Relaxed structures from a DFT study of an Al dangling bond (backed by three N) near the interface of Si3N4 on the polar faces of Al0.25Ga0.75N

They can include metastable forms and reference structures, such as a clean host or a free molecule. Learned potentials proposed many of the starting structures, and made any amorphous part.

A reaction's end (Al20Ga55H22N146Si50, charge +1), relaxed in r2SCAN:
293
Lattice="11.4786 0 0 -0.4415 11.4701 0 -0.3003 -0.2072 23.7841" pbc="T T T"
H 7.267 10.318 0.018
N 10.195 1.201 0.474
N 0.041 6.633 0.538
N 9.172 4.409 0.68
N 6.988 1.982 0.776
N 3.832 2.717 0.835
N 0.748 3.523 0.838
N 6.087 5.027 0.765
N 2.124 8.9 0.836
N 10.56 9.682 0.816
N 4.302 11.082 0.776
N 1.634 0.418 0.937
N 3.1 5.806 0.937
N 8.301 7.372 0.916
N 5.242 8.043 0.906
N 7.465 10.424 1.002
Ga 8.735 2.501 1.245
Ga 10.138 7.859 1.329
Al 9.247 10.967 1.312
Ga 6.536 0.281 1.424
Ga 3.356 0.895 1.438
Al 0.404 1.679 1.355
Ga 5.688 3.189 1.399
Ga 10.949 4.873 1.4
Ga 7.832 5.574 1.445
Al 4.76 6.271 1.447
Ga 1.792 7.05 1.372
Al 0.838 10.19 1.407
Ga 2.578 4.101 1.456
Ga 6.984 8.633 1.54
Ga 3.9 9.331 1.492
N 9.225 10.938 3.228
N 0.356 1.755 3.269
N 8.788 2.516 3.25
N 10.962 4.846 3.31
N 10.101 7.843 3.287
N 0.859 10.077 3.318
N 6.526 0.208 3.369
N 3.488 0.955 3.381
N 5.661 3.321 3.355
N 2.574 4.057 3.402
N 7.823 5.547 3.366
N 4.822 6.329 3.368
N 1.734 7.112 3.367
N 6.946 8.614 3.448
N 3.895 9.321 3.416
Ga 1.682 0.445 3.916
Ga 10.095 1.242 3.937
Ga 6.995 2.014 3.93
Ga 9.2 4.287 3.948
Al 3.04 5.83 3.921
Ga 10.545 9.649 3.923
Ga 3.901 2.755 3.984
Ga 0.803 3.519 3.962
Al 6.085 5.057 3.971
Ga -0.034 6.61 3.986
Ga 8.33 7.343 3.971
Al 5.214 8.078 4.009
Al 2.135 8.856 3.99
Ga 7.453 10.434 3.964
Ga 4.342 11.143 4.029
N 2.997 5.843 5.847
N 1.691 0.46 5.89
N 10.095 1.228 5.892
N 6.986 1.958 5.902
N 3.894 2.75 5.927
N 0.773 3.544 5.918
N 9.25 4.299 5.9
N 6.104 5.043 5.857
N -0.032 6.558 5.938
N 8.333 7.359 5.909
N 5.19 8.129 5.89
N 2.163 8.851 5.893
N 10.533 9.651 5.877
N 7.42 10.455 5.918
N 4.367 11.129 5.982
Al 6.545 0.213 6.525
Ga 0.383 1.738 6.549
Ga 8.76 2.499 6.508
Ga 5.668 3.259 6.529
Ga 2.569 4.051 6.516
Al 10.981 4.802 6.516
Ga 7.871 5.557 6.492
Ga 4.772 6.319 6.512
Al 1.719 7.094 6.485
Ga 10.111 7.872 6.522
Ga 6.975 8.643 6.497
Al 3.892 9.365 6.517
Ga 0.83 10.143 6.538
Ga 9.208 10.916 6.535
Ga 3.453 0.963 6.554
N 6.534 0.215 8.432
N 10.99 4.791 8.415
N 7.825 5.553 8.431
N 1.725 7.094 8.378
N 6.944 8.624 8.444
N 3.921 9.328 8.41
N 3.421 1 8.521
N 0.416 1.701 8.527
N 8.757 2.501 8.456
N 5.63 3.282 8.491
N 2.611 4.006 8.481
N 4.826 6.314 8.475
N 10.104 7.908 8.467
N 0.844 10.187 8.514
N 9.209 10.915 8.492
Ga 9.197 4.313 9.021
Al 6.106 5.032 9.044
Ga -0.04 6.603 9.018
Ga 8.312 7.359 9.007
Al 5.221 8.089 9.022
Al 1.716 0.45 9.147
Ga 10.087 1.236 9.1
Ga 6.979 1.997 9.084
Al 3.897 2.755 9.094
Ga 0.841 3.52 9.118
Ga 3.021 5.813 9.082
Ga 2.153 8.854 9.098
Ga 7.423 10.406 9.072
Ga 4.308 11.133 9.055
Ga 10.556 9.688 9.169
N 9.193 4.315 10.949
N 6.127 5 10.943
N -0.018 6.644 10.945
N 8.341 7.381 10.92
N 5.209 8.086 10.914
N 3.9 2.76 11
N 2.964 5.84 11.035
N 7.424 10.411 11.041
N 4.26 11.049 11.002
N 1.68 0.446 11.075
N 10.075 1.296 11.059
N 7.041 1.979 11.064
N 0.817 3.498 11.128
N 2.178 8.803 11.075
N 10.552 9.75 11.196
Ga 10.964 4.871 11.514
Ga 4.782 6.273 11.548
Ga 6.46 0.169 11.582
Al 0.362 1.71 11.61
Al 8.787 2.582 11.569
Ga 5.669 3.228 11.614
Ga 7.859 5.622 11.575
Ga 10.094 7.897 11.593
Ga 6.981 8.595 11.555
Al 3.927 9.266 11.595
Ga 3.47 0.962 11.69
Al 1.669 7.067 11.669
Ga 9.127 11.019 11.724
Ga 2.605 4.058 11.77
Ga 0.931 10.108 11.824
H 0.313 1.528 13.217
H 3.628 1.103 13.277
N 6.083 0.021 13.422
N 8.954 2.948 13.38
N 10.791 5.211 13.449
N 6.978 8.291 13.45
N 8.074 5.778 13.494
N 5.001 6.112 13.451
N 1.398 7.145 13.548
N 9.994 7.83 13.493
N 4.054 8.694 13.556
N 5.567 3.139 13.733
N 2.945 4.268 13.657
N 9.013 0.001 13.794
N 1.559 9.819 13.814
H 6.54 3.401 13.94
H -0.007 4.562 13.86
Si 9.146 4.574 13.929
H 4.258 9.629 13.948
Si 8.396 7.424 14.003
Si 5.489 7.62 14.039
Si -0.215 6.85 14.112
H 0.368 2.751 14.232
Si 4.549 4.66 14.205
Si 2.389 8.333 14.31
H 9.301 10.959 14.328
H 1.508 1.267 14.427
Si 5.63 1.358 14.453
Si 8.826 1.724 14.547
Si 6.95 11.175 14.476
N 0.545 3.39 15.015
N 7.264 1.385 15.147
Si 2.168 3.92 15.124
Si 0.881 10.532 15.123
N 1.559 0.796 15.333
N 9.193 4.328 15.599
N 10.681 10.648 15.569
N 3.349 2.728 15.712
N 8.469 7.865 15.714
N 4.684 0.461 15.781
N 10.074 1.847 15.764
N 5.686 7.658 15.753
N 6.597 10.178 15.789
N 4.691 4.837 15.939
N -0.381 6.804 15.868
Si 10.603 3.474 16.035
N 2.794 8.069 16.015
Si -0.201 0.792 16.198
Si 3.105 1.165 16.188
H 9.026 5.123 16.203
N 1.943 5.263 16.247
Si 7.037 8.587 16.298
Si 4.371 7.93 16.749
Si 4.534 3.355 16.839
Si 9.807 7.59 16.753
N 1.326 10.113 16.769
Si 5.296 10.86 16.794
H 6.428 2.084 16.932
Si 0.494 5.761 17.009
Si 3.435 5.401 17.058
Si -0.335 10.205 17.201
N 4.257 9.579 17.389
N 11.07 4.212 17.473
Si 2.528 9.181 17.462
N 5.688 2.372 17.578
H 6.814 6.051 17.688
N 2.574 1.343 17.787
N 10.327 8.917 17.808
N -0.152 0.329 17.881
N 9.401 6.442 17.945
N 6.859 0.13 18.038
N 3.479 4.006 18.047
N 4.051 6.707 17.951
N 7.086 8.773 18.01
H 2.143 0.574 18.273
N 0.606 6.749 18.444
H 8.715 2.146 18.562
Si 7.928 5.996 18.65
Si 7.372 10.363 18.744
Si 2.665 2.737 18.796
Si 10.056 3.892 18.916
Si 5.908 1.284 19.017
N 9.639 2.209 18.981
N 8.353 4.432 19.195
Si 10.568 6.514 19.233
N 2.099 8.859 19.182
Si 10.346 0.694 19.318
N 8.981 10.673 19.362
Si 10.109 9.295 19.515
Si 6.502 8.128 19.578
Si 4.275 6.281 19.68
N 4.974 -0.064 19.804
N 1.296 3.028 19.824
Si 1.605 7.27 19.797
N 10.93 4.979 19.934
N 3.821 2.295 19.96
N 5.421 4.904 20.009
N 2.566 5.863 20.128
N 7.497 6.863 20.103
N 4.892 7.928 20.124
N 6.402 2.482 20.229
N 9.897 7.771 20.178
N 6.641 9.757 20.177
Si 7.109 4.053 20.299
N 2.14 0.323 20.357
Si 1.719 10.066 20.443
Si 1.124 4.656 20.476
N -0.028 9.894 20.456
Si 4.892 3.373 20.609
Si 3.775 0.741 20.654
Si 4.781 9.739 20.662
Si 1.126 1.599 20.916
N 10.987 0.936 21.009
H -0.387 10.704 20.98
Si 8.692 7.372 21.332
N 0.706 7.37 21.412
H 0.164 8.233 21.376
N 3.136 9.882 21.529
Si 7.259 10.098 21.779
N 8.364 0.289 22.011
N 7.345 4.327 22.034
N 0.774 4.831 22.185
N 9.546 6.03 22.216
N 8.207 8.752 22.175
H 7.558 0.836 22.338
N 4.07 0.946 22.328
N 4.502 3.649 22.262
N 5.527 10.152 22.261
Si 9.8 1.261 22.394
N 1.667 2.299 22.396
N 10.106 3.039 22.378
H 5.464 6.141 22.389
Si -0.162 6.244 22.507
Si 8.954 4.407 22.693
Si 5.759 4.753 22.799
Si 4.048 10.832 22.816
Si 3.422 2.416 22.902
Si 0.368 3.353 22.902
H 1.9 8.671 23.598
H 10.207 9.452 23.576
H 7.941 7.321 23.69
H 4.971 7.893 23.669

A reaction's end (Al20Ga55H22N146Si50, charge +1), relaxed in r2SCAN:
293
Lattice="11.4786 0 0 -0.4415 11.4701 0 -0.3003 -0.2072 23.7841" pbc="T T T"
H 7.278 10.32 0.02
N 10.196 1.202 0.478
N 0.04 6.631 0.541
N 9.173 4.408 0.683
N 6.99 1.982 0.785
N 3.831 2.716 0.836
N 0.748 3.522 0.841
N 6.086 5.027 0.766
N 2.124 8.9 0.838
N 10.561 9.683 0.82
N 4.302 11.083 0.778
N 1.634 0.419 0.95
N 3.099 5.805 0.95
N 8.301 7.371 0.917
N 5.242 8.043 0.906
N 7.468 10.424 1.006
Ga 8.741 2.498 1.241
Ga 10.138 7.858 1.325
Al 9.249 10.97 1.312
Ga 6.535 0.279 1.419
Ga 3.358 0.895 1.437
Al 0.402 1.681 1.356
Ga 5.687 3.19 1.394
Ga 10.95 4.873 1.4
Ga 7.832 5.572 1.441
Al 4.763 6.27 1.445
Ga 1.79 7.051 1.369
Al 0.838 10.189 1.41
Ga 2.576 4.097 1.456
Ga 6.985 8.633 1.537
Ga 3.901 9.331 1.489
N 9.228 10.94 3.234
N 0.357 1.755 3.277
N 8.791 2.513 3.256
N 10.965 4.844 3.315
N 10.102 7.842 3.288
N 0.861 10.078 3.325
N 6.527 0.206 3.369
N 3.489 0.954 3.387
N 5.661 3.321 3.355
N 2.573 4.055 3.407
N 7.824 5.547 3.366
N 4.825 6.329 3.369
N 1.735 7.113 3.369
N 6.948 8.613 3.447
N 3.897 9.32 3.416
Ga 1.682 0.446 3.917
Ga 10.098 1.242 3.943
Ga 6.996 2.013 3.923
Ga 9.2 4.287 3.945
Al 3.042 5.83 3.913
Ga 10.546 9.647 3.921
Ga 3.904 2.754 3.981
Ga 0.804 3.517 3.966
Al 6.087 5.057 3.968
Ga -0.033 6.611 3.983
Ga 8.332 7.342 3.968
Al 5.216 8.078 4.006
Al 2.138 8.855 3.989
Ga 7.454 10.433 3.96
Ga 4.345 11.141 4.026
N 3.001 5.844 5.844
N 1.692 0.461 5.905
N 10.101 1.227 5.909
N 6.988 1.956 5.899
N 3.898 2.749 5.927
N 0.776 3.539 5.934
N 9.252 4.299 5.899
N 6.107 5.042 5.856
N -0.03 6.558 5.938
N 8.336 7.358 5.909
N 5.192 8.128 5.889
N 2.166 8.85 5.894
N 10.536 9.648 5.877
N 7.422 10.454 5.917
N 4.371 11.127 5.982
Al 6.549 0.211 6.523
Ga 3.462 0.962 6.55
Ga 8.757 2.502 6.501
Ga 5.672 3.259 6.526
Ga 2.579 4.053 6.507
Al 10.979 4.806 6.511
Ga 7.872 5.558 6.489
Ga 4.776 6.319 6.509
Al 1.723 7.093 6.482
Ga 10.112 7.87 6.522
Ga 6.977 8.64 6.495
Al 3.896 9.363 6.516
Ga 0.832 10.136 6.535
Ga 9.209 10.907 6.53
Ga 0.387 1.736 6.562
N 6.541 0.214 8.432
N 10.987 4.798 8.412
N 7.828 5.551 8.43
N 1.729 7.091 8.376
N 6.946 8.621 8.444
N 3.925 9.326 8.41
N 3.433 0.997 8.52
N 8.751 2.505 8.452
N 5.632 3.283 8.489
N 2.623 4.009 8.476
N 4.831 6.314 8.472
N 10.106 7.909 8.469
N 0.848 10.177 8.514
N 9.209 10.903 8.49
N 0.419 1.699 8.599
Ga 9.196 4.315 9.024
Al 6.109 5.031 9.046
Ga -0.037 6.611 9.02
Ga 8.315 7.357 9.008
Al 5.225 8.087 9.023
Al 1.75 0.42 9.133
Ga 10.047 1.221 9.073
Ga 6.974 1.997 9.087
Al 3.904 2.754 9.096
Ga 0.854 3.562 9.087
Ga 3.031 5.819 9.084
Ga 2.161 8.847 9.104
Ga 7.421 10.398 9.076
Ga 4.319 11.127 9.059
Ga 10.561 9.684 9.18
N 9.197 4.309 10.95
N 6.13 4.998 10.943
N -0.013 6.642 10.945
N 8.344 7.378 10.919
N 5.211 8.086 10.912
N 3.904 2.759 10.999
N 2.968 5.839 11.033
N 7.426 10.408 11.043
N 4.264 11.048 11.003
N 1.691 0.437 11.086
N 10.066 1.284 11.059
N 7.044 1.98 11.063
N 0.825 3.51 11.13
N 2.182 8.801 11.076
N 10.559 9.75 11.207
Al 0.373 1.719 11.255
Ga 10.958 4.88 11.526
Ga 6.464 0.168 11.591
Al 8.781 2.584 11.579
Ga 5.673 3.229 11.629
Ga 7.859 5.62 11.582
Ga 4.788 6.274 11.555
Ga 10.095 7.893 11.601
Ga 6.981 8.588 11.561
Al 3.931 9.265 11.606
Ga 3.49 0.965 11.71
Al 1.674 7.065 11.677
Ga 2.626 4.063 11.784
Ga 9.12 10.994 11.754
Ga 0.941 10.083 11.87
H -0.192 1.386 13.154
H 3.636 1.105 13.284
N 6.095 0.033 13.424
H 0.523 1.197 13.351
N 8.985 2.934 13.384
N 6.98 8.283 13.448
N 10.797 5.206 13.451
N 8.078 5.765 13.497
N 5.011 6.115 13.452
N 1.394 7.154 13.547
N 9.99 7.82 13.494
N 4.056 8.699 13.555
N 5.576 3.143 13.73
N 2.955 4.285 13.656
N 9.029 -0.003 13.804
N 1.564 9.831 13.816
H 6.547 3.403 13.944
H -0.007 4.545 13.869
Si 9.157 4.567 13.935
Si 8.394 7.416 14.01
Si 5.488 7.624 14.045
H 4.257 9.632 13.953
Si -0.213 6.849 14.12
Si 4.559 4.665 14.215
Si 2.384 8.343 14.319
H 0.472 2.655 14.369
H 9.311 10.959 14.367
Si 5.622 1.358 14.468
Si 6.956 11.184 14.484
Si 8.838 1.727 14.58
N 0.558 3.422 15.015
Si 2.185 3.927 15.128
Si 0.893 10.595 15.12
N 7.27 1.391 15.156
N 1.508 0.818 15.332
N 10.669 10.646 15.545
N 9.197 4.314 15.602
N 3.365 2.747 15.703
N 8.462 7.859 15.715
N 4.657 0.475 15.766
N 10.117 1.842 15.754
N 5.685 7.662 15.755
N 6.587 10.182 15.787
N 4.705 4.842 15.945
N -0.386 6.797 15.87
Si 10.615 3.469 16.043
N 2.802 8.057 16.009
Si 3.016 1.186 16.128
Si -0.108 0.801 16.165
H 9.017 5.102 16.211
N 1.952 5.273 16.248
Si 7.034 8.592 16.3
Si 4.535 3.35 16.842
Si 9.801 7.585 16.756
Si 4.369 7.935 16.751
N 1.292 10.048 16.758
Si 5.268 10.871 16.784
H 6.435 2.086 16.942
Si 0.5 5.764 17.013
Si 3.444 5.404 17.061
Si -0.364 10.195 17.168
N 4.243 9.584 17.385
N 11.076 4.217 17.476
Si 2.511 9.174 17.461
N 5.693 2.375 17.584
H 6.812 6.045 17.693
N 2.573 1.361 17.77
N 10.3 8.914 17.801
N -0.147 0.315 17.872
N 9.397 6.433 17.946
N 6.848 0.128 18.034
N 4.055 6.711 17.956
N 7.08 8.773 18.011
N 3.484 4.009 18.051
H 2.062 0.607 18.205
N 0.604 6.754 18.447
H 8.716 2.148 18.569
Si 7.925 5.993 18.654
Si 7.366 10.366 18.74
Si 2.664 2.735 18.79
Si 10.06 3.891 18.918
Si 5.904 1.282 19.017
N 9.646 2.21 18.975
N 8.354 4.429 19.203
Si 10.566 6.515 19.233
N 2.104 8.855 19.191
Si 10.355 0.687 19.291
N 8.974 10.674 19.363
Si 10.105 9.297 19.507
Si 6.499 8.129 19.578
Si 4.274 6.283 19.683
N 4.973 -0.065 19.811
N 1.298 3.03 19.826
Si 1.604 7.272 19.801
N 10.931 4.982 19.938
N 3.819 2.296 19.961
N 5.422 4.905 20.018
N 2.564 5.864 20.131
N 7.495 6.864 20.105
N 4.891 7.928 20.13
N 6.399 2.479 20.235
N 9.896 7.772 20.178
N 6.637 9.758 20.177
Si 7.107 4.049 20.301
N 2.137 0.323 20.358
Si 1.714 10.068 20.44
Si 1.126 4.657 20.476
N -0.032 9.892 20.456
Si 4.89 3.372 20.61
Si 3.77 0.742 20.652
Si 4.778 9.738 20.663
Si 1.124 1.599 20.912
N 10.984 0.937 21.003
H -0.391 10.704 20.975
Si 8.691 7.375 21.33
N 0.704 7.371 21.418
H 0.162 8.235 21.379
N 3.132 9.882 21.533
Si 7.257 10.098 21.777
N 8.364 0.287 22.016
N 7.344 4.326 22.038
N 0.775 4.831 22.189
N 9.545 6.031 22.22
N 8.204 8.75 22.18
H 7.558 0.834 22.343
N 4.067 0.946 22.33
N 4.5 3.65 22.265
N 5.527 10.151 22.265
Si 9.803 1.259 22.38
N 1.664 2.296 22.398
N 10.105 3.038 22.38
H 5.46 6.143 22.394
Si -0.164 6.243 22.504
Si 8.954 4.407 22.692
Si 5.757 4.754 22.796
Si 4.045 10.832 22.812
Si 3.418 2.415 22.9
Si 0.367 3.352 22.901
H 1.897 8.674 23.6
H 10.209 9.455 23.58
H 7.942 7.322 23.69
H 4.972 7.895 23.668

A reaction's end (Al20Ga55H22N146Si50, charge +1), relaxed in HSE06:
293
Lattice="11.4786 0 0 -0.4415 11.4701 0 -0.3003 -0.2072 23.7841" pbc="T T T"
H 7.292 10.316 0.022
N 10.197 1.202 0.475
N 0.04 6.633 0.532
N 9.172 4.41 0.678
N 6.99 1.981 0.796
N 3.833 2.716 0.832
N 0.751 3.523 0.836
N 6.088 5.027 0.762
N 2.123 8.902 0.846
N 10.563 9.683 0.828
N 4.305 11.078 0.771
N 8.305 7.373 0.92
N 5.244 8.042 0.915
N 1.636 0.418 0.953
N 3.099 5.807 0.958
N 7.47 10.421 1.008
Ga 8.739 2.501 1.248
Ga 10.14 7.86 1.335
Al 9.251 10.969 1.322
Ga 6.539 0.276 1.425
Ga 3.361 0.894 1.438
Al 0.406 1.679 1.359
Ga 5.688 3.191 1.399
Ga 10.951 4.873 1.395
Ga 7.832 5.575 1.443
Ga 1.789 7.052 1.375
Al 0.839 10.191 1.423
Ga 2.58 4.097 1.459
Al 4.762 6.269 1.454
Ga 6.987 8.631 1.546
Ga 3.901 9.329 1.496
N 9.227 10.938 3.237
N 0.357 1.757 3.273
N 8.791 2.516 3.253
N 10.963 4.847 3.307
N 10.102 7.841 3.294
N 0.861 10.077 3.33
N 6.527 0.206 3.372
N 3.493 0.955 3.383
N 5.662 3.321 3.356
N 2.575 4.055 3.404
N 7.825 5.547 3.365
N 4.826 6.329 3.374
N 1.733 7.113 3.37
N 3.898 9.322 3.42
N 6.948 8.613 3.453
Ga 1.686 0.447 3.915
Ga 10.097 1.243 3.94
Ga 6.998 2.013 3.928
Ga 9.202 4.287 3.949
Al 3.041 5.83 3.918
Ga 10.546 9.647 3.929
Ga 3.903 2.755 3.986
Ga 0.803 3.522 3.962
Al 6.088 5.056 3.974
Ga -0.033 6.608 3.99
Ga 8.33 7.341 3.976
Al 5.215 8.078 4.013
Al 2.139 8.854 3.995
Ga 7.453 10.434 3.969
Ga 4.345 11.143 4.033
N 2.999 5.842 5.847
N 1.694 0.46 5.891
N 10.097 1.227 5.895
N 6.988 1.958 5.902
N 3.896 2.75 5.929
N 0.775 3.544 5.919
N 9.251 4.299 5.901
N 6.107 5.041 5.86
N -0.032 6.557 5.941
N 8.334 7.358 5.913
N 5.193 8.127 5.893
N 2.165 8.85 5.897
N 10.534 9.65 5.882
N 7.422 10.454 5.922
N 4.369 11.128 5.985
Al 6.548 0.212 6.527
Ga 0.385 1.737 6.549
Ga 8.762 2.498 6.509
Ga 5.669 3.258 6.529
Ga 2.57 4.051 6.514
Al 10.982 4.801 6.518
Ga 7.873 5.557 6.494
Ga 4.774 6.319 6.51
Al 1.722 7.092 6.485
Ga 10.112 7.871 6.527
Ga 6.976 8.642 6.499
Al 3.895 9.363 6.518
Ga 0.832 10.144 6.537
Ga 9.21 10.916 6.538
Ga 3.454 0.963 6.556
N 6.536 0.215 8.434
N 10.991 4.79 8.418
N 7.827 5.551 8.432
N 1.727 7.091 8.378
N 6.946 8.624 8.447
N 3.923 9.327 8.412
N 3.424 0.998 8.522
N 0.417 1.7 8.526
N 8.759 2.5 8.457
N 5.632 3.281 8.491
N 2.612 4.006 8.479
N 4.827 6.313 8.474
N 10.104 7.906 8.471
N 0.845 10.185 8.514
N 9.21 10.914 8.495
Ga 9.198 4.31 9.022
Al 6.106 5.031 9.044
Ga -0.039 6.602 9.017
Ga 8.312 7.357 9.009
Al 5.223 8.086 9.022
Al 1.718 0.449 9.145
Ga 10.089 1.235 9.099
Ga 6.981 1.997 9.084
Al 3.898 2.756 9.093
Ga 0.844 3.518 9.115
Ga 3.023 5.813 9.082
Ga 2.155 8.853 9.095
Ga 7.424 10.405 9.074
Ga 4.311 11.131 9.054
Ga 10.557 9.687 9.171
N 6.127 4.998 10.943
N -0.018 6.642 10.946
N 8.341 7.379 10.922
N 5.211 8.082 10.915
N 3.901 2.76 10.999
N 9.195 4.313 10.95
N 2.964 5.839 11.035
N 7.425 10.409 11.044
N 4.264 11.045 11.001
N 1.682 0.443 11.073
N 10.076 1.295 11.059
N 7.04 1.978 11.063
N 0.82 3.499 11.122
N 2.177 8.802 11.072
N 10.552 9.748 11.197
Ga 10.966 4.868 11.513
Ga 4.782 6.269 11.549
Ga 6.462 0.167 11.585
Al 0.365 1.712 11.601
Al 8.788 2.58 11.567
Ga 5.669 3.226 11.611
Ga 7.86 5.619 11.573
Ga 10.094 7.894 11.594
Ga 6.982 8.592 11.558
Al 3.926 9.261 11.589
Ga 3.471 0.959 11.681
Al 1.668 7.067 11.668
Ga 9.128 11.019 11.722
Ga 2.605 4.057 11.769
Ga 0.931 10.106 11.821
H 0.327 1.534 13.21
H 3.634 1.103 13.277
N 6.086 0.031 13.425
N 8.954 2.947 13.377
N 10.794 5.207 13.449
N 8.077 5.772 13.492
N 5.003 6.101 13.452
N 1.391 7.149 13.547
N 9.988 7.822 13.493
N 6.975 8.28 13.451
N 4.051 8.685 13.553
N 5.563 3.134 13.738
N 2.941 4.268 13.658
N 9.012 0.008 13.8
N 1.558 9.819 13.815
H 6.532 3.398 13.947
H -0.009 4.56 13.867
Si 9.152 4.571 13.923
H 4.259 9.618 13.941
Si 8.393 7.414 14.004
Si 5.486 7.611 14.037
Si -0.22 6.847 14.11
H 0.373 2.755 14.239
Si 4.542 4.652 14.208
Si 2.387 8.334 14.308
H 9.298 10.971 14.337
H 1.509 1.269 14.431
Si 5.63 1.363 14.456
Si 8.828 1.728 14.549
Si 6.949 11.187 14.482
N 0.549 3.392 15.02
Si 2.17 3.926 15.129
Si 0.886 10.533 15.125
N 7.265 1.389 15.151
N 1.559 0.798 15.335
N 9.196 4.322 15.592
N 10.687 10.652 15.566
N 3.346 2.732 15.713
N 8.464 7.86 15.714
N 4.684 0.47 15.78
N 10.085 1.849 15.758
N 5.683 7.658 15.75
N 6.596 10.181 15.789
N 4.679 4.836 15.941
N -0.388 6.799 15.865
Si 10.605 3.475 16.032
N 2.793 8.072 16.014
Si -0.191 0.793 16.194
Si 3.106 1.17 16.19
H 9.024 5.112 16.197
N 1.937 5.264 16.254
Si 7.033 8.588 16.291
Si 4.37 7.933 16.746
Si 4.525 3.355 16.841
Si 9.805 7.587 16.751
N 1.325 10.115 16.768
Si 5.295 10.864 16.792
H 6.412 2.072 16.931
Si 0.481 5.76 17.01
Si 3.428 5.403 17.06
Si -0.337 10.207 17.198
N 4.253 9.582 17.379
N 11.063 4.218 17.471
Si 2.527 9.179 17.455
N 5.674 2.365 17.575
H 6.814 6.06 17.692
N 2.572 1.35 17.785
N 10.325 8.917 17.8
N -0.153 0.329 17.876
N 9.403 6.44 17.946
N 4.046 6.711 17.95
N 6.846 0.133 18.038
N 7.081 8.778 18.006
N 3.479 4.01 18.053
H 2.151 0.579 18.277
N 0.601 6.752 18.44
H 8.706 2.157 18.604
Si 7.93 6.001 18.651
Si 7.365 10.368 18.737
Si 2.67 2.737 18.8
Si 10.056 3.899 18.913
Si 5.891 1.291 19.015
N 9.647 2.217 18.978
N 8.354 4.437 19.199
Si 10.568 6.519 19.235
N 2.101 8.857 19.175
Si 10.349 0.698 19.314
N 8.978 10.678 19.352
Si 10.104 9.3 19.503
Si 6.501 8.131 19.572
Si 4.272 6.285 19.675
N 4.974 -0.065 19.804
N 1.304 3.034 19.828
Si 1.601 7.27 19.786
N 10.934 4.983 19.932
N 3.831 2.286 19.954
N 5.418 4.91 20.018
N 2.562 5.867 20.122
N 7.495 6.865 20.1
N 4.891 7.933 20.116
N 6.4 2.493 20.221
N 9.891 7.778 20.174
N 6.64 9.759 20.172
N 2.137 0.325 20.35
Si 7.102 4.066 20.297
N -0.026 9.899 20.436
Si 1.719 10.068 20.43
Si 1.126 4.664 20.474
Si 4.893 3.371 20.608
Si 3.773 0.731 20.657
Si 4.783 9.745 20.654
Si 1.129 1.604 20.913
N 10.989 0.937 21.008
H -0.383 10.706 20.961
Si 8.687 7.374 21.327
H 0.146 8.222 21.347
N 0.694 7.364 21.393
N 3.138 9.896 21.515
Si 7.26 10.096 21.774
N 8.373 0.281 22.018
N 7.343 4.33 22.032
N 0.772 4.83 22.183
N 9.543 6.03 22.21
N 8.197 8.746 22.174
H 7.566 0.831 22.33
N 4.065 0.944 22.329
N 4.502 3.645 22.26
N 5.527 10.154 22.251
Si 9.806 1.258 22.397
N 1.668 2.3 22.395
N 10.107 3.035 22.382
H 5.456 6.138 22.388
Si -0.169 6.24 22.498
Si 8.954 4.406 22.692
Si 5.757 4.751 22.795
Si 4.051 10.832 22.81
Si 3.421 2.415 22.899
Si 0.366 3.351 22.899
H 1.892 8.682 23.61
H 10.215 9.459 23.591
H 7.95 7.328 23.695
H 4.973 7.885 23.68
